Relaxed structures: Fm-3m HgF2(111) on Cmcm InVO4(010)

6 cells of HgF2(111) on 2 of InVO4(010), with [1-21] along [001]; the film is strained by −2.1% and −2.4% in the plane and +3.9% along its normal. The learned potential PET-MAD placed the film on the substrate, for up to three pairs of terminations. DFT then relaxed up to 6 Å on each side of the interface, with the rest of the substrate held and the rest of the film rigid, and the same atoms of each slab alone.

The interface (84 F, 42 Hg, 20 In, 80 O and 20 V atoms), relaxed in r2SCAN+rVV10:
246
Lattice="0 6.6208 0 -11.5021 0 0 0 0 57.6" pbc="T T F"
O -8.618 6.29 6.944
O -2.867 6.29 6.944
O -8.62 3.614 6.97
O -2.869 3.614 6.97
V -8.63 4.961 7.852
V -2.878 4.961 7.852
O -10.195 4.968 8.87
O -7.081 4.967 8.893
O -4.444 4.968 8.87
O -1.33 4.967 8.893
O -10.162 1.654 9.234
O -7.106 1.655 9.232
O -4.411 1.654 9.234
O -1.355 1.655 9.232
In -5.759 3.351 9.183
In -0.008 3.351 9.183
In -5.761 6.582 9.181
In -0.01 6.582 9.181
V -8.633 1.656 10.19
V -2.882 1.656 10.19
O -8.629 0.321 11.172
O -2.878 0.321 11.172
O -8.631 2.993 11.171
O -2.88 2.993 11.171
O -11.5 3.579 11.288
O -5.749 3.579 11.288
O -5.75 6.355 11.287
O 0.001 6.355 11.287
V -5.75 4.967 12.193
V 0.001 4.967 12.193
O -10.026 4.966 13.145
O -7.227 4.966 13.145
O -4.275 4.966 13.145
O -1.476 4.966 13.145
In -8.627 0 13.328
In -2.876 0 13.328
In -8.627 3.31 13.328
In -2.876 3.31 13.328
O -10.026 1.655 13.511
O -7.227 1.655 13.511
O -4.275 1.655 13.511
O -1.476 1.655 13.511
V -5.751 1.655 14.49
V 0 1.655 14.49
O -5.751 0.284 15.438
O 0 0.284 15.438
O -5.751 3.027 15.438
O 0 3.027 15.438
O -8.627 3.594 15.442
O -2.876 3.594 15.442
O -8.627 6.337 15.442
O -2.876 6.337 15.442
V -8.627 4.966 16.389
V -2.876 4.966 16.389
O -10.102 4.966 17.368
O -7.151 4.966 17.368
O -4.351 4.966 17.368
O -1.4 4.966 17.368
In -5.751 0 17.551
In 0 0 17.551
In -5.751 3.31 17.551
In 0 3.31 17.551
O -10.102 1.655 17.735
O -7.151 1.655 17.735
O -4.351 1.655 17.735
O -1.4 1.655 17.735
V -8.627 1.655 18.714
V -2.876 1.655 18.714
O -8.627 0.284 19.661
O -2.876 0.284 19.661
O -8.627 3.027 19.661
O -2.876 3.027 19.661
O -5.751 3.594 19.665
O 0 3.594 19.665
O -5.751 6.337 19.665
O 0 6.337 19.665
V -5.751 4.966 20.612
V 0 4.966 20.612
O -10.026 4.966 21.591
O -7.227 4.966 21.591
O -4.275 4.966 21.591
O -1.476 4.966 21.591
In -8.627 0 21.774
In -2.876 0 21.774
In -8.627 3.31 21.774
In -2.876 3.31 21.774
O -10.026 1.655 21.958
O -7.227 1.655 21.958
O -4.275 1.655 21.958
O -1.476 1.655 21.958
V -5.753 1.649 22.933
V 0.001 1.654 22.938
O -5.754 0.255 23.837
O -0.007 0.289 23.884
O -11.487 3.02 23.88
O -5.778 2.992 23.903
O -8.639 3.612 23.894
O -2.876 3.58 23.881
O -8.624 6.335 23.887
O -2.893 6.306 23.893
V -2.89 4.936 24.837
V -8.638 4.977 24.841
O -4.383 4.909 25.791
O -1.4 4.932 25.797
O -10.114 4.996 25.823
O -7.162 4.969 25.822
In -5.739 6.598 25.932
In -11.471 3.311 25.995
In -5.806 3.294 26.03
In -0.048 6.608 26
O -4.366 1.675 26.137
O -1.41 1.701 26.146
O -10.119 1.608 26.222
O -7.177 1.591 26.206
V -2.891 1.527 27.096
V -8.642 1.67 27.2
O -2.881 6.599 27.682
O -8.649 3.184 27.909
F -11.471 3.675 28.019
F -5.612 6.464 27.972
F -5.834 3.485 28.083
F -0.187 6.602 28.067
O -8.643 0.463 28.358
O -2.897 2.639 28.359
Hg -2.58 5.929 29.69
Hg -4.658 2.678 29.9
Hg -0.981 2.94 29.869
Hg -6.64 6.257 29.88
Hg -10.428 6.596 29.911
Hg -8.29 3.287 29.996
F -4.443 0.491 30.41
F -10.294 2.165 30.546
F -0.447 5.02 30.543
F -1.291 0.947 30.636
F -6.811 1.734 30.657
F -2.979 4.063 30.747
F -6.083 4.28 30.719
F -8.634 5.44 30.731
F -4.612 2.801 32.329
F -8.463 3.115 32.286
F -2.78 6.222 32.334
F -10.446 6.438 32.319
F -0.865 2.985 32.365
F -6.568 6.288 32.399
Hg -10.433 1.96 33.129
Hg -4.653 5.126 33.082
Hg -0.861 5.204 33.098
Hg -2.729 1.802 33.176
Hg -6.551 1.869 33.173
Hg -8.482 5.261 33.207
F -10.417 4.137 33.938
F -4.646 0.72 34.02
F -0.835 0.758 33.983
F -8.513 0.854 33.956
F -6.532 4.066 33.975
F -2.769 4.056 33.986
F -10.41 1.87 35.606
F -6.576 1.87 35.606
F -2.741 1.87 35.606
F -8.493 5.18 35.606
F -4.659 5.18 35.606
F -0.825 5.18 35.606
Hg -8.492 0.767 36.446
Hg -4.659 0.767 36.446
Hg -0.825 0.767 36.446
Hg -10.409 4.078 36.446
Hg -6.575 4.078 36.446
Hg -2.741 4.078 36.446
F -8.493 2.976 37.285
F -4.659 2.976 37.285
F -0.825 2.976 37.285
F -10.41 6.286 37.285
F -6.576 6.286 37.285
F -2.742 6.286 37.285
F -8.493 0.766 38.928
F -4.659 0.766 38.928
F -0.825 0.766 38.928
F -10.41 4.077 38.928
F -6.576 4.077 38.928
F -2.741 4.077 38.928
Hg -8.492 2.974 39.768
Hg -4.659 2.974 39.768
Hg -0.825 2.974 39.768
Hg -10.409 6.285 39.768
Hg -6.575 6.285 39.768
Hg -2.741 6.285 39.768
F -10.41 1.872 40.607
F -6.576 1.872 40.607
F -2.742 1.872 40.607
F -8.493 5.183 40.607
F -4.659 5.183 40.607
F -0.825 5.183 40.607
F -8.493 2.973 42.25
F -4.659 2.973 42.25
F -0.825 2.973 42.25
F -10.41 6.283 42.25
F -6.576 6.283 42.25
F -2.741 6.283 42.25
Hg -10.409 1.871 43.09
Hg -6.575 1.871 43.09
Hg -2.741 1.871 43.09
Hg -8.492 5.181 43.09
Hg -4.659 5.181 43.09
Hg -0.825 5.181 43.09
F -8.493 0.769 43.929
F -4.659 0.769 43.929
F -0.825 0.769 43.929
F -10.41 4.079 43.929
F -6.576 4.079 43.929
F -2.742 4.079 43.929
F -10.41 1.87 45.572
F -6.576 1.87 45.572
F -2.741 1.87 45.572
F -8.493 5.18 45.572
F -4.659 5.18 45.572
F -0.825 5.18 45.572
Hg -8.494 0.764 46.414
Hg -4.66 0.764 46.414
Hg -0.826 0.764 46.414
Hg -10.411 4.074 46.414
Hg -6.577 4.074 46.414
Hg -2.743 4.074 46.414
F -8.493 2.972 47.236
F -4.659 2.972 47.236
F -0.825 2.972 47.236
F -10.41 6.283 47.236
F -6.576 6.283 47.236
F -2.741 6.283 47.236
F -8.496 0.769 48.898
F -4.662 0.769 48.898
F -0.828 0.769 48.898
F -10.413 4.08 48.898
F -6.579 4.08 48.898
F -2.745 4.08 48.898
Hg -8.498 2.973 49.748
Hg -4.664 2.973 49.748
Hg -0.83 2.973 49.748
Hg -10.415 6.284 49.748
Hg -6.581 6.284 49.748
Hg -2.747 6.284 49.748
F -10.416 1.868 50.568
F -6.582 1.868 50.568
F -2.748 1.868 50.568
F -8.499 5.178 50.568
F -4.665 5.178 50.568
F -0.831 5.178 50.568

The strained slab of Fm-3m HgF2(111) alone (84 F and 42 Hg atoms), relaxed in r2SCAN+rVV10:
126
Lattice="0 6.6208 0 -11.5021 0 0 0 0 35.84" pbc="T T F"
F -8.489 0.766 7.188
F -4.669 0.768 7.186
F -0.83 0.757 7.184
F -10.416 4.069 7.17
F -6.578 4.074 7.188
F -2.742 4.08 7.183
Hg -8.498 2.967 8.002
Hg -4.659 2.969 8.003
Hg -0.83 2.966 8
Hg -10.408 6.275 7.997
Hg -6.579 6.277 8.008
Hg -2.75 6.282 8.005
F -10.415 1.858 8.837
F -6.576 1.865 8.835
F -2.744 1.864 8.845
F -8.493 5.173 8.846
F -0.829 5.176 8.836
F -4.665 5.172 8.853
F -8.497 2.96 10.474
F -4.666 2.962 10.473
F -0.833 2.96 10.469
F -10.414 6.272 10.47
F -6.582 6.267 10.475
F -2.752 6.275 10.475
Hg -10.421 1.858 11.3
Hg -6.578 1.855 11.301
Hg -2.75 1.861 11.305
Hg -8.501 5.167 11.304
Hg -4.665 5.169 11.31
Hg -0.831 5.169 11.303
F -8.504 0.754 12.139
F -4.664 0.762 12.141
F -0.83 0.757 12.14
F -10.417 4.064 12.148
F -6.586 4.064 12.147
F -2.749 4.067 12.148
F -10.415 1.851 13.752
F -6.581 1.851 13.752
F -2.747 1.851 13.752
F -8.498 5.161 13.752
F -4.663 5.161 13.752
F -0.83 5.161 13.752
Hg -8.498 0.749 14.593
Hg -4.663 0.749 14.593
Hg -0.83 0.749 14.593
Hg -10.415 4.059 14.593
Hg -6.58 4.059 14.593
Hg -2.747 4.059 14.593
F -8.498 2.957 15.432
F -4.664 2.957 15.432
F -0.83 2.957 15.432
F -10.415 6.267 15.432
F -6.581 6.267 15.432
F -2.747 6.267 15.432
F -8.498 0.748 17.074
F -4.663 0.748 17.074
F -0.83 0.748 17.074
F -10.415 4.058 17.074
F -6.581 4.058 17.074
F -2.747 4.058 17.074
Hg -8.498 2.956 17.915
Hg -4.663 2.956 17.915
Hg -0.83 2.956 17.915
Hg -10.415 6.266 17.915
Hg -6.58 6.266 17.915
Hg -2.747 6.266 17.915
F -10.415 1.854 18.754
F -6.581 1.854 18.754
F -2.747 1.854 18.754
F -8.498 5.164 18.754
F -4.664 5.164 18.754
F -0.83 5.164 18.754
F -8.498 2.954 20.396
F -4.663 2.954 20.396
F -0.83 2.954 20.396
F -10.415 6.265 20.396
F -6.581 6.265 20.396
F -2.747 6.265 20.396
Hg -10.415 1.852 21.236
Hg -6.58 1.852 21.236
Hg -2.747 1.852 21.236
Hg -8.498 5.163 21.236
Hg -4.663 5.163 21.236
Hg -0.83 5.163 21.236
F -8.498 0.75 22.076
F -4.664 0.75 22.076
F -0.83 0.75 22.076
F -10.415 4.061 22.076
F -6.581 4.061 22.076
F -2.747 4.061 22.076
F -10.415 1.851 23.718
F -6.581 1.851 23.718
F -2.747 1.851 23.718
F -8.498 5.161 23.718
F -4.663 5.161 23.718
F -0.83 5.161 23.718
Hg -8.499 0.745 24.561
Hg -4.665 0.745 24.561
Hg -0.831 0.745 24.561
Hg -10.416 4.056 24.561
Hg -6.582 4.056 24.561
Hg -2.748 4.056 24.561
F -8.498 2.954 25.382
F -4.663 2.954 25.382
F -0.83 2.954 25.382
F -10.415 6.264 25.382
F -6.581 6.264 25.382
F -2.747 6.264 25.382
F -8.501 0.751 27.045
F -4.667 0.751 27.045
F -0.833 0.751 27.045
F -10.418 4.061 27.045
F -6.584 4.061 27.045
F -2.75 4.061 27.045
Hg -8.503 2.954 27.895
Hg -4.669 2.954 27.895
Hg -0.835 2.954 27.895
Hg -10.42 6.265 27.895
Hg -6.586 6.265 27.895
Hg -2.752 6.265 27.895
F -10.421 1.849 28.714
F -6.587 1.849 28.714
F -2.753 1.849 28.714
F -8.504 5.16 28.714
F -4.67 5.16 28.714
F -0.836 5.16 28.714
